Relaxed surfaces of Sn3Ge4Sb2Zn11Te10 (I-4m2)

Miller indices refer to the conventional cell with roughly a = 4.3 Å, c = 91.2 Å. A slab's termination, or an adsorbate's site, needn't be the most stable one. Unless it was free, the lattice is the bulk crystal's, which may come from another functional.

A (001) slab (8 Ge, 4 Sb, 6 Sn, 20 Te and 22 Zn atoms), relaxed in r2SCAN+rVV10:
60
Lattice="6.095 0 0 0 6.095 0 0 0 59.8238" pbc="T T F"
Zn 1.524 1.524 8.463
Te 5.896 3.246 8.549
Te 3.246 5.896 8.549
Zn 4.571 1.524 10.13
Zn 1.524 4.571 10.13
Te 0.017 0.017 11.673
Te 3.03 3.03 11.673
Zn 1.524 1.524 13.214
Zn 4.571 4.571 13.165
Te 6.087 3.055 14.708
Te 3.055 6.087 14.708
Zn 4.571 1.524 16.225
Zn 1.524 4.571 16.225
Te 0.002 0.002 17.743
Te 3.045 3.045 17.743
Zn 1.524 1.524 19.263
Zn 4.571 4.571 19.257
Te 6.094 3.048 20.781
Te 3.049 6.094 20.781
Zn 4.571 1.524 22.316
Zn 1.524 4.571 22.315
Sb 0 0.001 23.754
Sb 3.047 3.047 23.754
Ge 1.524 1.524 25.333
Ge 4.571 4.571 25.333
Sn 3.048 0 26.856
Sn 0 3.048 26.856
Ge 4.571 1.524 28.381
Ge 1.524 4.571 28.381
Sn 0 0 29.912
Sn 3.047 3.047 29.912
Ge 1.524 1.524 31.443
Ge 4.571 4.571 31.443
Sn 3.048 0 32.968
Sn 0 3.047 32.968
Ge 4.571 1.524 34.491
Ge 1.524 4.571 34.49
Sb 0 -0.001 36.07
Sb 3.047 3.048 36.07
Zn 1.524 1.524 37.509
Zn 4.571 4.571 37.508
Te 3.049 0.001 39.042
Te 6.094 3.047 39.042
Zn 4.571 1.524 40.567
Zn 1.524 4.571 40.561
Te 3.045 3.049 42.081
Te 0.002 6.093 42.081
Zn 1.524 1.524 43.599
Zn 4.571 4.571 43.599
Te 3.055 0.008 45.116
Te 6.087 3.04 45.116
Zn 1.524 4.571 46.61
Zn 4.571 1.524 46.659
Te 3.03 3.065 48.15
Te 0.017 6.078 48.15
Zn 1.524 1.524 49.693
Zn 4.571 4.571 49.693
Te 3.246 0.199 51.275
Te 5.896 2.849 51.275
Zn 1.524 4.571 51.361

A (001) slab (4 Ge, 2 Sb, 3 Sn, 10 Te and 11 Zn atoms), relaxed in r2SCAN+rVV10 with the first 24 atoms held:
30
Lattice="4.3098 0 0 0 4.3098 0 0 0 58.3029" pbc="T T F"
Ge 2.155 0 11.724
Sn 0 0 13.248
Ge 0 2.155 14.769
Sb 2.155 2.155 16.349
Zn 2.155 0 17.784
Te 0 0 19.317
Zn 0 2.155 20.837
Te 2.155 2.155 22.353
Zn 2.155 0 23.87
Te 0 0 25.385
Zn 0 2.155 26.902
Te 2.155 2.155 28.418
Zn 2.155 0 29.934
Te 0 0 31.45
Zn 0 2.155 32.966
Te 2.155 2.155 34.482
Zn 2.155 0 35.998
Te 0 0 37.514
Zn 0 2.155 39.03
Te 2.155 2.155 40.546
Zn 2.155 0 42.062
Te 0 0 43.579
Zn 0 2.155 45.095
Te 2.155 2.155 46.615
Sn 0 0 7.046
Ge 0 2.155 8.649
Sn 2.155 2.155 10.172
Zn 2.155 0 48.128
Sb 0 0 49.644
Ge 0 2.155 51.274

A (101) slab (12 Ge, 6 Sb, 9 Sn, 30 Te and 33 Zn atoms), relaxed in r2SCAN+rVV10 with the first 32 atoms held:
90
Lattice="4.3098 0 0 -2.1549 45.5947 0 0 0 26.9787" pbc="T T F"
Ge 0 40.821 11.229
Sn 2.155 45.391 11.445
Ge 2.155 1.324 11.517
Sb 0 5.944 11.736
Zn 2.155 7.378 11.804
Te 0 11.942 12.02
Zn 2.155 13.456 12.091
Te 0 18 12.306
Zn 2.155 19.514 12.378
Te 0 24.057 12.593
Zn 2.155 25.572 12.665
Te 0 30.115 12.879
Zn 2.155 31.629 12.951
Te 0 36.176 13.166
Zn 2.155 37.708 13.239
Sn 0 42.239 13.453
Ge 2.155 43.761 13.525
Sn 2.155 2.745 13.742
Ge 0 4.264 13.814
Te 2.155 8.807 14.029
Zn 0 10.326 14.1
Te 2.155 14.869 14.315
Zn 0 16.383 14.387
Te 2.155 20.926 14.602
Zn 0 22.441 14.674
Te 2.155 26.984 14.889
Zn 0 28.498 14.96
Te 2.155 33.042 15.175
Zn 0 34.556 15.247
Sb 2.155 39.04 15.459
Ge 0 40.618 15.534
Sn 2.155 45.187 15.75
Ge 2.155 1.734 6.951
Sb 0 5.759 7.259
Te 0 12.025 7.532
Sn 0 0.394 7.809
Te 0 18.09 7.813
Zn 2.155 7.048 8.066
Te 0 24.151 8.099
Zn 2.155 13.195 8.311
Te 0 30.209 8.385
Zn 2.155 19.262 8.594
Te 0 36.222 8.637
Zn 2.155 25.323 8.881
Sn 0 42.287 8.947
Zn 2.155 31.383 9.169
Zn 2.155 37.446 9.348
Ge 2.155 43.794 9.313
Sn 2.155 2.877 9.393
Ge 0 4.475 9.523
Zn 0 10.574 9.726
Te 2.155 9.036 9.755
Te 2.155 15.11 10.043
Zn 0 16.647 10.008
Te 2.155 21.17 10.33
Zn 0 22.708 10.294
Te 2.155 27.229 10.618
Zn 0 28.768 10.578
Te 2.155 33.286 10.906
Zn 0 34.83 10.869
Sb 2.155 39.266 11.173
Ge 2.155 1.108 15.788
Sb 0 5.682 16.042
Zn 2.155 7.237 16.149
Te 0 11.757 16.311
Zn 2.155 13.297 16.472
Te 0 17.838 16.583
Zn 2.155 19.367 16.763
Te 0 23.896 16.869
Zn 2.155 25.424 17.049
Te 0 29.95 17.156
Zn 2.155 31.477 17.328
Sn 2.155 3.068 17.529
Te 0 36.016 17.476
Zn 2.155 37.571 17.63
Sn 0 42.374 17.603
Zn 0 9.666 17.828
Zn 0 15.772 18.126
Ge 2.155 43.862 18.073
Ge 0 4.39 18.415
Zn 0 21.835 18.418
Te 2.155 8.416 18.502
Zn 0 27.889 18.706
Te 2.155 14.53 18.793
Zn 0 33.932 18.996
Te 2.155 20.594 19.086
Ge 0 40.257 19.191
Te 2.155 26.649 19.374
Te 2.155 32.692 19.66
Sb 2.155 38.913 19.955

A (103) slab (12 Ge, 6 Sb, 9 Sn, 30 Te and 33 Zn atoms), relaxed in r2SCAN+rVV10 with the first 30 atoms held:
90
Lattice="4.3098 0 0 -2.1549 46.0003 0 0 0 26.4436" pbc="T T F"
Te 0 10.827 11.411
Te 2.155 26.141 11.409
Sn 0 41.462 11.407
Zn 2.155 12.328 11.625
Zn 0 27.642 11.622
Ge 2.155 42.972 11.621
Sn 2.155 1.51 12.265
Te 0 16.831 12.264
Te 2.155 32.145 12.261
Ge 0 3.015 12.479
Zn 2.155 18.332 12.477
Zn 0 33.646 12.474
Te 2.155 7.518 13.118
Te 0 22.836 13.116
Sb 2.155 38.09 13.105
Zn 0 9.023 13.332
Zn 2.155 24.337 13.329
Ge 0 39.654 13.327
Te 2.155 13.526 13.971
Te 0 28.84 13.968
Sn 2.155 44.183 13.97
Zn 0 15.028 14.184
Zn 2.155 30.341 14.181
Ge 0 45.698 14.185
Sb 0 4.277 14.835
Te 2.155 19.531 14.823
Te 0 34.848 14.821
Zn 2.155 5.698 15.036
Zn 0 21.032 15.036
Zn 2.155 36.366 15.037
Te 0 11.269 7.035
Te 2.155 26.614 7.01
Ge 2.155 43.867 7.086
Sn 0 42.441 7.734
Te 0 17.374 7.823
Te 2.155 32.665 7.82
Zn 2.155 12.346 7.892
Zn 0 27.68 7.869
Ge 0 4.082 8.002
Sn 2.155 2.607 8.607
Sb 2.155 38.668 8.553
Te 2.155 7.998 8.676
Zn 2.155 18.464 8.722
Te 0 23.364 8.673
Zn 0 33.742 8.718
Zn 0 9.491 9.026
Zn 2.155 24.831 9.001
Ge 0 40.156 9.075
Sn 2.155 44.768 9.639
Te 0 29.478 9.749
Te 2.155 14.167 9.751
Zn 0 15.69 9.823
Zn 2.155 30.991 9.848
Ge 2.155 0.318 9.895
Sb 0 4.865 10.581
Te 2.155 20.191 10.637
Zn 0 21.749 10.634
Te 0 35.514 10.6
Zn 2.155 37.073 10.642
Zn 2.155 6.458 10.697
Te 2.155 25.661 15.649
Te 0 10.324 15.65
Sn 0 40.846 15.752
Ge 2.155 42.362 15.892
Zn 2.155 11.836 15.992
Zn 0 27.192 16.019
Te 0 16.257 16.521
Te 2.155 31.603 16.504
Sn 2.155 0.822 16.551
Ge 0 2.408 16.728
Zn 2.155 17.752 16.785
Zn 0 33.114 16.845
Zn 0 8.193 17.009
Zn 2.155 23.561 17.021
Sb 2.155 37.719 17.292
Te 2.155 6.886 17.494
Te 0 22.235 17.499
Sn 2.155 44.182 17.806
Zn 0 14.079 17.895
Zn 2.155 29.445 17.89
Ge 0 39.213 17.881
Te 2.155 12.783 18.446
Te 0 28.133 18.456
Zn 2.155 35.501 18.632
Zn 2.155 4.508 18.702
Zn 0 19.955 18.748
Ge 0 45.38 18.85
Sb 0 3.19 19.223
Te 0 34.185 19.224
Te 2.155 18.699 19.272

A (105) slab (12 Ge, 6 Sb, 9 Sn, 30 Te and 33 Zn atoms), relaxed in r2SCAN+rVV10 with the first 30 atoms held:
90
Lattice="4.3098 0 0 -2.1549 46.8009 0 0 0 25.8214" pbc="T T F"
Te 2.155 10.318 11.34
Te 0 19.667 11.338
Te 2.155 29.015 11.335
Sn 0 38.372 11.334
Sb 0 1.028 11.357
Zn 2.155 2.425 11.687
Zn 0 11.794 11.689
Zn 2.155 21.142 11.687
Zn 0 30.491 11.684
Ge 2.155 39.855 11.685
Te 0 6.871 12.739
Te 2.155 16.22 12.737
Te 0 25.568 12.734
Sb 2.155 34.858 12.717
Sn 0 44.316 12.74
Zn 2.155 8.347 13.088
Zn 0 17.695 13.086
Zn 2.155 27.044 13.083
Ge 0 36.396 13.081
Ge 2.155 45.796 13.09
Te 2.155 3.421 14.137
Te 0 12.773 14.136
Te 2.155 22.121 14.133
Te 0 31.474 14.131
Sn 2.155 40.848 14.134
Zn 0 4.9 14.487
Zn 2.155 14.248 14.485
Zn 0 23.597 14.482
Zn 2.155 32.966 14.484
Ge 0 42.336 14.486
Sb 0 1.849 6.876
Te 2.155 11.233 7.027
Te 0 20.581 7.022
Te 2.155 29.913 7.03
Ge 2.155 41.141 7.19
Sn 0 39.646 7.71
Zn 2.155 2.914 7.955
Zn 0 12.213 7.994
Zn 2.155 21.563 7.991
Zn 0 30.877 7.993
Sb 2.155 35.842 8.239
Te 0 7.812 8.366
Te 2.155 17.164 8.368
Te 0 26.502 8.364
Ge 0 0.12 8.799
Zn 2.155 9.246 8.793
Zn 0 18.599 8.789
Zn 2.155 27.924 8.822
Ge 0 37.276 8.891
Sn 0 45.391 8.887
Sn 2.155 41.739 9.82
Te 2.155 4.464 10.03
Te 0 13.817 10.039
Te 2.155 23.162 10.036
Te 0 32.529 10.01
Zn 2.155 15.348 10.144
Zn 0 6.019 10.168
Zn 0 24.696 10.157
Zn 2.155 34.059 10.172
Ge 0 43.224 10.307
Te 2.155 9.402 15.54
Te 0 18.786 15.528
Te 2.155 28.166 15.511
Sn 0 37.357 15.603
Sb 2.155 46.701 15.563
Zn 2.155 1.36 15.832
Ge 2.155 38.852 15.863
Zn 0 10.881 15.963
Zn 2.155 20.264 15.982
Zn 0 29.655 16.042
Zn 2.155 7.159 16.701
Zn 0 16.574 16.715
Zn 2.155 25.961 16.697
Sb 2.155 34.1 16.863
Te 0 24.589 17.045
Sn 0 43.393 16.964
Te 0 5.814 17.074
Te 2.155 15.221 17.067
Ge 2.155 44.946 17.535
Ge 0 35.541 17.579
Sn 2.155 40.515 17.915
Zn 0 3.364 18.03
Zn 2.155 31.805 18.044
Zn 2.155 12.855 18.128
Zn 0 22.241 18.125
Te 2.155 2.084 18.431
Te 0 11.553 18.537
Te 2.155 20.929 18.546
Te 0 30.421 18.521
Ge 0 41.589 19.011
